Relaxed surfaces of CoNi9 (Cmcm)

Miller indices refer to the conventional cell with roughly a = 2.5 Å, b = 8.2 Å, c = 21.4 Å. A slab's termination, or an adsorbate's site, needn't be the most stable one. Unless it was free, the lattice is the bulk crystal's, which may come from another functional.

A (010) slab (4 Co and 36 Ni atoms, net moment 32 μB), relaxed in RPBE with the first 22 atoms held:
40
Lattice="2.4982 0 0 0 21.8086 0 0 0 21.8914" pbc="T T F"
Ni 0 4.245 5.826
Ni 0 6.659 5.826
Ni 1.249 2.131 6.145
Ni 1.249 8.773 6.145
Co 0 10.908 6.546
Co 0 21.804 6.546
Ni 1.249 13.042 6.859
Ni 1.249 19.671 6.859
Ni 0 15.164 7.255
Ni 0 17.549 7.255
Ni 1.249 5.452 7.665
Ni 0 3.253 8.022
Ni 0 7.652 8.022
Ni 1.249 1.072 8.386
Ni 1.249 9.833 8.386
Ni 0 11.976 8.751
Ni 0 20.737 8.751
Ni 1.249 14.157 9.115
Ni 1.249 18.556 9.115
Ni 0 16.356 9.484
Ni 1.249 4.264 9.907
Ni 1.249 6.64 9.907
Ni 0 2.14 10.287
Ni 0 8.765 10.287
Co 1.249 0.008 10.662
Co 1.249 10.897 10.662
Ni 0 13.025 11.004
Ni 0 19.688 11.004
Ni 1.249 15.158 11.347
Ni 1.249 17.555 11.347
Ni 0 5.452 11.756
Ni 1.249 3.255 12.148
Ni 1.249 7.649 12.148
Ni 0 1.076 12.524
Ni 0 9.828 12.524
Ni 1.249 11.982 12.886
Ni 1.249 20.731 12.886
Ni 0 14.175 13.232
Ni 0 18.538 13.232
Ni 1.249 16.356 13.456

A (010) slab (4 Co and 36 Ni atoms, net moment 32 μB), relaxed in RPBE with the first 21 atoms held:
40
Lattice="2.4982 0 0 0 21.8086 0 0 0 21.8914" pbc="T T F"
Ni 1.249 16.356 5.906
Ni 0 14.17 6.145
Ni 0 18.543 6.145
Ni 1.249 11.985 6.516
Ni 1.249 20.728 6.516
Ni 0 1.069 6.879
Ni 0 9.835 6.879
Ni 1.249 3.251 7.247
Ni 1.249 7.653 7.247
Ni 0 5.452 7.636
Ni 1.249 15.168 8.015
Ni 1.249 17.545 8.015
Ni 0 13.041 8.391
Ni 0 19.672 8.391
Co 1.249 0 8.749
Co 1.249 10.904 8.749
Ni 0 2.137 9.108
Ni 0 8.767 9.108
Ni 1.249 4.264 9.484
Ni 1.249 6.64 9.484
Ni 0 16.356 9.907
Ni 1.249 14.156 10.269
Ni 1.249 18.557 10.269
Ni 0 11.987 10.651
Ni 0 20.726 10.651
Ni 1.249 1.065 11.007
Ni 1.249 9.84 11.007
Ni 0 3.238 11.363
Ni 0 7.666 11.363
Ni 1.249 5.452 11.719
Ni 0 15.164 12.132
Ni 0 17.549 12.132
Ni 1.249 13.048 12.539
Ni 1.249 19.665 12.539
Co 0 10.912 12.85
Co 0 21.801 12.85
Ni 1.249 2.129 13.246
Ni 1.249 8.775 13.246
Ni 0 4.245 13.555
Ni 0 6.66 13.555

A (010) slab with H added as an adsorbate (8 Co, 1 H and 72 Ni atoms, net moment 63.7 μB), relaxed in RPBE with the first 42 atoms held:
81
Lattice="4.9965 0 0 0 21.8086 0 0 0 21.8914" pbc="T T F"
Ni 1.249 16.356 5.906
Ni 3.747 16.356 5.906
Ni 0 14.17 6.145
Ni 2.498 14.17 6.145
Ni 0 18.543 6.145
Ni 2.498 18.543 6.145
Ni 1.249 11.985 6.516
Ni 3.747 11.985 6.516
Ni 1.249 20.728 6.516
Ni 3.747 20.728 6.516
Ni 0 1.069 6.879
Ni 2.498 1.069 6.879
Ni 0 9.835 6.879
Ni 2.498 9.835 6.879
Ni 1.249 3.251 7.247
Ni 3.747 3.251 7.247
Ni 1.249 7.653 7.247
Ni 3.747 7.653 7.247
Ni 0 5.452 7.636
Ni 2.498 5.452 7.636
Ni 1.249 15.168 8.015
Ni 3.747 15.168 8.015
Ni 1.249 17.545 8.015
Ni 3.747 17.545 8.015
Ni 0 13.041 8.391
Ni 2.498 13.041 8.391
Ni 0 19.672 8.391
Ni 2.498 19.672 8.391
Co 1.249 0 8.749
Co 3.747 0 8.749
Co 1.249 10.904 8.749
Co 3.747 10.904 8.749
Ni 0 2.137 9.108
Ni 2.498 2.137 9.108
Ni 0 8.767 9.108
Ni 2.498 8.767 9.108
Ni 1.249 4.264 9.484
Ni 3.747 4.264 9.484
Ni 1.249 6.64 9.484
Ni 3.747 6.64 9.484
Ni 0 16.356 9.907
Ni 2.498 16.356 9.907
Ni 1.249 14.157 10.268
Ni 3.747 14.156 10.268
Ni 1.249 18.557 10.268
Ni 3.747 18.557 10.268
Ni 0 11.989 10.649
Ni 2.498 11.989 10.649
Ni 0.001 20.726 10.648
Ni 2.497 20.726 10.648
Ni 1.249 1.073 11.014
Ni 3.747 1.063 11.003
Ni 1.249 9.842 11.005
Ni 3.747 9.842 11.004
Ni 2.5 3.238 11.359
Ni 4.995 3.238 11.359
Ni 0 7.668 11.36
Ni 2.499 7.668 11.36
Ni 3.747 5.443 11.726
Ni 1.249 5.454 11.713
Ni 0 15.164 12.132
Ni 2.498 15.164 12.132
Ni 0 17.547 12.131
Ni 2.498 17.547 12.131
Ni 1.249 13.05 12.538
Ni 3.747 13.051 12.539
Ni 1.249 19.662 12.537
Ni 3.747 19.661 12.536
Co 0 10.915 12.848
Co 2.498 10.915 12.848
Co 0 21.796 12.846
Co 2.498 21.796 12.846
Ni 3.747 2.108 13.232
Ni 1.249 8.78 13.243
Ni 3.747 8.782 13.244
Ni 1.249 2.112 13.28
Ni 2.499 6.67 13.549
Ni 4.995 6.67 13.549
Ni 2.51 4.246 13.573
Ni 4.985 4.246 13.573
H 1.249 3.441 14.403

A (010) slab with H added as an adsorbate (8 Co, 1 H and 72 Ni atoms, net moment 63.7 μB), relaxed in RPBE with the first 42 atoms held:
81
Lattice="4.9965 0 0 0 21.8086 0 0 0 21.8914" pbc="T T F"
Ni 1.249 16.356 5.906
Ni 3.747 16.356 5.906
Ni 0 14.17 6.145
Ni 2.498 14.17 6.145
Ni 0 18.543 6.145
Ni 2.498 18.543 6.145
Ni 1.249 11.985 6.516
Ni 3.747 11.985 6.516
Ni 1.249 20.728 6.516
Ni 3.747 20.728 6.516
Ni 0 1.069 6.879
Ni 2.498 1.069 6.879
Ni 0 9.835 6.879
Ni 2.498 9.835 6.879
Ni 1.249 3.251 7.247
Ni 3.747 3.251 7.247
Ni 1.249 7.653 7.247
Ni 3.747 7.653 7.247
Ni 0 5.452 7.636
Ni 2.498 5.452 7.636
Ni 1.249 15.168 8.015
Ni 3.747 15.168 8.015
Ni 1.249 17.545 8.015
Ni 3.747 17.545 8.015
Ni 0 13.041 8.391
Ni 2.498 13.041 8.391
Ni 0 19.672 8.391
Ni 2.498 19.672 8.391
Co 1.249 0 8.749
Co 3.747 0 8.749
Co 1.249 10.904 8.749
Co 3.747 10.904 8.749
Ni 0 2.137 9.108
Ni 2.498 2.137 9.108
Ni 0 8.767 9.108
Ni 2.498 8.767 9.108
Ni 1.249 4.264 9.484
Ni 3.747 4.264 9.484
Ni 1.249 6.64 9.484
Ni 3.747 6.64 9.484
Ni 0 16.356 9.907
Ni 2.498 16.356 9.907
Ni 1.249 14.156 10.268
Ni 3.747 14.156 10.268
Ni 1.249 18.556 10.267
Ni 3.748 18.556 10.267
Ni 0 11.988 10.648
Ni 2.498 11.988 10.649
Ni 0 20.728 10.649
Ni 2.498 20.725 10.647
Ni 1.249 1.065 11.003
Ni 3.747 1.065 11.003
Ni 1.249 9.842 11.005
Ni 3.747 9.842 11.005
Ni 0 3.241 11.357
Ni 2.498 3.227 11.373
Ni 0 7.669 11.36
Ni 2.498 7.668 11.361
Ni 1.25 5.453 11.714
Ni 3.746 5.453 11.714
Ni 0 15.162 12.132
Ni 2.498 15.163 12.132
Ni 0 17.544 12.131
Ni 2.498 17.545 12.13
Ni 1.249 13.049 12.538
Ni 3.747 13.049 12.538
Ni 1.249 19.657 12.533
Ni 3.748 19.657 12.533
Co 0 10.915 12.849
Co 2.498 10.914 12.849
Co 2.498 21.785 12.837
Co 0 21.784 12.871
Ni 1.249 8.779 13.244
Ni 3.747 8.779 13.244
Ni 1.257 2.125 13.273
Ni 3.739 2.125 13.273
Ni 0 4.264 13.545
Ni 2.498 4.254 13.549
Ni 0 6.668 13.552
Ni 2.498 6.665 13.553
H 0 1.305 14.072

A (010) slab with H added as an adsorbate (8 Co, 1 H and 72 Ni atoms, net moment 63.6 μB), relaxed in RPBE with the first 44 atoms held:
81
Lattice="4.9965 0 0 0 21.8086 0 0 0 21.8914" pbc="T T F"
Ni 0 4.245 5.826
Ni 2.498 4.245 5.826
Ni 0 6.659 5.826
Ni 2.498 6.659 5.826
Ni 1.249 2.131 6.145
Ni 3.747 2.131 6.145
Ni 1.249 8.773 6.145
Ni 3.747 8.773 6.145
Co 0 10.908 6.546
Co 2.498 10.908 6.546
Co 0 21.804 6.546
Co 2.498 21.804 6.546
Ni 1.249 13.042 6.859
Ni 3.747 13.042 6.859
Ni 1.249 19.671 6.859
Ni 3.747 19.671 6.859
Ni 0 15.164 7.255
Ni 2.498 15.164 7.255
Ni 0 17.549 7.255
Ni 2.498 17.549 7.255
Ni 1.249 5.452 7.665
Ni 3.747 5.452 7.665
Ni 0 3.253 8.022
Ni 2.498 3.253 8.022
Ni 0 7.652 8.022
Ni 2.498 7.652 8.022
Ni 1.249 1.072 8.386
Ni 3.747 1.072 8.386
Ni 1.249 9.833 8.386
Ni 3.747 9.833 8.386
Ni 0 11.976 8.751
Ni 2.498 11.976 8.751
Ni 0 20.737 8.751
Ni 2.498 20.737 8.751
Ni 1.249 14.157 9.115
Ni 3.747 14.157 9.115
Ni 1.249 18.556 9.115
Ni 3.747 18.556 9.115
Ni 0 16.356 9.484
Ni 2.498 16.356 9.484
Ni 1.249 4.264 9.907
Ni 3.747 4.264 9.907
Ni 1.249 6.64 9.907
Ni 3.747 6.64 9.907
Ni 0 2.14 10.286
Ni 2.498 2.14 10.286
Ni 0 8.764 10.285
Ni 2.498 8.764 10.285
Co 1.249 0.008 10.66
Co 3.747 0.009 10.66
Co 1.249 10.9 10.665
Co 3.747 10.897 10.66
Ni 0 13.026 10.998
Ni 2.498 13.026 10.998
Ni 2.499 19.689 11.002
Ni 4.996 19.689 11.002
Ni 1.249 15.158 11.345
Ni 3.747 17.548 11.345
Ni 1.249 17.556 11.343
Ni 3.747 15.146 11.361
Ni 0 5.451 11.757
Ni 2.498 5.451 11.757
Ni 1.249 3.255 12.148
Ni 3.747 3.255 12.147
Ni 1.249 7.647 12.147
Ni 3.747 7.648 12.146
Ni 0 1.078 12.524
Ni 2.498 1.078 12.524
Ni 0.001 9.822 12.52
Ni 2.498 9.822 12.52
Ni 1.249 11.97 12.917
Ni 3.747 11.962 12.874
Ni 1.249 20.734 12.884
Ni 3.747 20.734 12.885
Ni 2.499 18.544 13.228
Ni 4.996 18.544 13.228
Ni 2.502 14.171 13.257
Ni 4.992 14.171 13.257
Ni 1.249 16.375 13.446
Ni 3.747 16.36 13.453
H 1.249 13.309 14.041

A (010) slab with OH added as an adsorbate (8 Co, 1 H, 72 Ni and 1 O atoms, net moment 64 μB), relaxed in RPBE with the first 42 atoms held:
82
Lattice="4.9965 0 0 0 21.8086 0 0 0 21.8914" pbc="T T F"
Ni 1.249 16.356 5.906
Ni 3.747 16.356 5.906
Ni 0 14.17 6.145
Ni 2.498 14.17 6.145
Ni 0 18.543 6.145
Ni 2.498 18.543 6.145
Ni 1.249 11.985 6.516
Ni 3.747 11.985 6.516
Ni 1.249 20.728 6.516
Ni 3.747 20.728 6.516
Ni 0 1.069 6.879
Ni 2.498 1.069 6.879
Ni 0 9.835 6.879
Ni 2.498 9.835 6.879
Ni 1.249 3.251 7.247
Ni 3.747 3.251 7.247
Ni 1.249 7.653 7.247
Ni 3.747 7.653 7.247
Ni 0 5.452 7.636
Ni 2.498 5.452 7.636
Ni 1.249 15.168 8.015
Ni 3.747 15.168 8.015
Ni 1.249 17.545 8.015
Ni 3.747 17.545 8.015
Ni 0 13.041 8.391
Ni 2.498 13.041 8.391
Ni 0 19.672 8.391
Ni 2.498 19.672 8.391
Co 1.249 0 8.749
Co 3.747 0 8.749
Co 1.249 10.904 8.749
Co 3.747 10.904 8.749
Ni 0 2.137 9.108
Ni 2.498 2.137 9.108
Ni 0 8.767 9.108
Ni 2.498 8.767 9.108
Ni 1.249 4.264 9.484
Ni 3.747 4.264 9.484
Ni 1.249 6.64 9.484
Ni 3.747 6.64 9.484
Ni 0 16.356 9.907
Ni 2.498 16.356 9.907
Ni 1.249 14.158 10.267
Ni 3.747 14.158 10.267
Ni 1.249 18.555 10.267
Ni 3.747 18.554 10.266
Ni 0 11.993 10.647
Ni 2.498 11.993 10.647
Ni 0.003 20.723 10.642
Ni 2.495 20.723 10.642
Ni 1.249 1.088 11.041
Ni 3.747 1.058 10.991
Ni 1.249 9.849 11.001
Ni 3.747 9.847 11.001
Ni 0.004 3.244 11.371
Ni 2.495 3.244 11.371
Ni 0 7.673 11.354
Ni 2.498 7.673 11.354
Ni 1.249 5.457 11.712
Ni 3.747 5.423 11.757
Ni 0 15.163 12.131
Ni 2.498 15.163 12.131
Ni 0 17.54 12.129
Ni 2.498 17.54 12.129
Ni 1.249 13.054 12.538
Ni 3.747 13.055 12.538
Ni 1.249 19.648 12.533
Ni 3.747 19.648 12.531
Co 0.001 10.927 12.846
Co 2.498 10.927 12.846
Co 2.506 21.771 12.839
Co 4.989 21.771 12.839
Ni 3.747 2.077 13.185
Ni 1.249 8.8 13.239
Ni 3.747 8.801 13.24
Ni 1.249 2.034 13.326
Ni 2.502 6.702 13.539
Ni 4.992 6.702 13.539
Ni 2.549 4.29 13.613
Ni 4.946 4.29 13.613
O 1.249 3.416 14.812
H 1.249 3.318 15.778

A (010) slab with OH added as an adsorbate (8 Co, 1 H, 72 Ni and 1 O atoms, net moment 64.1 μB), relaxed in RPBE with the first 42 atoms held:
82
Lattice="4.9965 0 0 0 21.8086 0 0 0 21.8914" pbc="T T F"
Ni 1.249 16.356 5.906
Ni 3.747 16.356 5.906
Ni 0 14.17 6.145
Ni 2.498 14.17 6.145
Ni 0 18.543 6.145
Ni 2.498 18.543 6.145
Ni 1.249 11.985 6.516
Ni 3.747 11.985 6.516
Ni 1.249 20.728 6.516
Ni 3.747 20.728 6.516
Ni 0 1.069 6.879
Ni 2.498 1.069 6.879
Ni 0 9.835 6.879
Ni 2.498 9.835 6.879
Ni 1.249 3.251 7.247
Ni 3.747 3.251 7.247
Ni 1.249 7.653 7.247
Ni 3.747 7.653 7.247
Ni 0 5.452 7.636
Ni 2.498 5.452 7.636
Ni 1.249 15.168 8.015
Ni 3.747 15.168 8.015
Ni 1.249 17.545 8.015
Ni 3.747 17.545 8.015
Ni 0 13.041 8.391
Ni 2.498 13.041 8.391
Ni 0 19.672 8.391
Ni 2.498 19.672 8.391
Co 1.249 0 8.749
Co 3.747 0 8.749
Co 1.249 10.904 8.749
Co 3.747 10.904 8.749
Ni 0 2.137 9.108
Ni 2.498 2.137 9.108
Ni 0 8.767 9.108
Ni 2.498 8.767 9.108
Ni 1.249 4.264 9.484
Ni 3.747 4.264 9.484
Ni 1.249 6.64 9.484
Ni 3.747 6.64 9.484
Ni 0 16.356 9.907
Ni 2.498 16.356 9.907
Ni 1.249 14.138 10.299
Ni 3.747 14.158 10.255
Ni 1.249 18.56 10.266
Ni 3.747 18.562 10.267
Ni 0 20.727 10.649
Ni 2.498 20.727 10.649
Ni 0 11.973 10.658
Ni 2.498 11.973 10.658
Ni 1.249 1.063 11.004
Ni 3.747 1.064 11.004
Ni 1.249 9.842 11.019
Ni 3.747 9.843 11.012
Ni 0 3.234 11.36
Ni 2.498 3.234 11.36
Ni 0 7.659 11.353
Ni 2.498 7.659 11.353
Ni 1.249 5.446 11.715
Ni 3.747 5.443 11.711
Ni 2.501 15.208 12.118
Ni 4.994 15.208 12.118
Ni 2.499 17.574 12.134
Ni 4.996 17.574 12.134
Ni 3.747 13.111 12.471
Ni 1.249 19.677 12.541
Ni 3.747 19.678 12.542
Ni 1.249 13.13 12.588
Co 0 21.806 12.849
Co 2.498 21.806 12.849
Co 2.549 10.897 12.913
Co 4.946 10.897 12.913
Ni 1.249 2.126 13.244
Ni 3.747 2.126 13.245
Ni 1.249 8.714 13.226
Ni 3.747 8.747 13.228
Ni 0 4.234 13.554
Ni 2.498 4.234 13.554
Ni 2.503 6.638 13.551
Ni 4.992 6.638 13.551
O 1.249 11.839 14.131
H 1.249 12.03 15.082

A (010) slab with OH added as an adsorbate (8 Co, 1 H, 72 Ni and 1 O atoms, net moment 64 μB), relaxed in RPBE with the first 42 atoms held:
82
Lattice="4.9965 0 0 0 21.8086 0 0 0 21.8914" pbc="T T F"
Ni 1.249 16.356 5.906
Ni 3.747 16.356 5.906
Ni 0 14.17 6.145
Ni 2.498 14.17 6.145
Ni 0 18.543 6.145
Ni 2.498 18.543 6.145
Ni 1.249 11.985 6.516
Ni 3.747 11.985 6.516
Ni 1.249 20.728 6.516
Ni 3.747 20.728 6.516
Ni 0 1.069 6.879
Ni 2.498 1.069 6.879
Ni 0 9.835 6.879
Ni 2.498 9.835 6.879
Ni 1.249 3.251 7.247
Ni 3.747 3.251 7.247
Ni 1.249 7.653 7.247
Ni 3.747 7.653 7.247
Ni 0 5.452 7.636
Ni 2.498 5.452 7.636
Ni 1.249 15.168 8.015
Ni 3.747 15.168 8.015
Ni 1.249 17.545 8.015
Ni 3.747 17.545 8.015
Ni 0 13.041 8.391
Ni 2.498 13.041 8.391
Ni 0 19.672 8.391
Ni 2.498 19.672 8.391
Co 1.249 0 8.749
Co 3.747 0 8.749
Co 1.249 10.904 8.749
Co 3.747 10.904 8.749
Ni 0 2.137 9.108
Ni 2.498 2.137 9.108
Ni 0 8.767 9.108
Ni 2.498 8.767 9.108
Ni 1.249 4.264 9.484
Ni 3.747 4.264 9.484
Ni 1.249 6.64 9.484
Ni 3.747 6.64 9.484
Ni 0 16.356 9.907
Ni 2.498 16.356 9.907
Ni 1.249 14.151 10.265
Ni 3.747 14.166 10.303
Ni 3.747 18.547 10.303
Ni 1.249 18.562 10.265
Ni 2.499 11.975 10.64
Ni 4.996 11.975 10.64
Ni 2.499 20.738 10.64
Ni 4.996 20.738 10.64
Ni 1.249 1.074 11.004
Ni 3.747 1.075 11.003
Ni 1.249 9.831 11.004
Ni 3.747 9.829 11.003
Ni 0 3.243 11.362
Ni 2.498 3.243 11.362
Ni 0 7.661 11.362
Ni 2.498 7.661 11.362
Ni 1.249 5.452 11.717
Ni 3.747 5.452 11.718
Ni 2.529 15.112 12.172
Ni 4.966 15.112 12.172
Ni 2.529 17.601 12.172
Ni 4.966 17.601 12.172
Ni 1.249 12.975 12.526
Ni 3.747 12.986 12.538
Ni 1.249 19.738 12.526
Ni 3.747 19.727 12.538
Co 2.501 0.025 12.851
Co 4.994 0.025 12.851
Co 2.501 10.879 12.851
Co 4.994 10.879 12.851
Ni 1.249 2.144 13.249
Ni 3.747 2.146 13.249
Ni 1.249 8.76 13.249
Ni 3.747 8.758 13.249
O 1.249 16.356 13.276
Ni 0 4.251 13.557
Ni 2.498 4.251 13.557
Ni 0 6.654 13.557
Ni 2.498 6.654 13.557
H 1.249 16.356 14.25
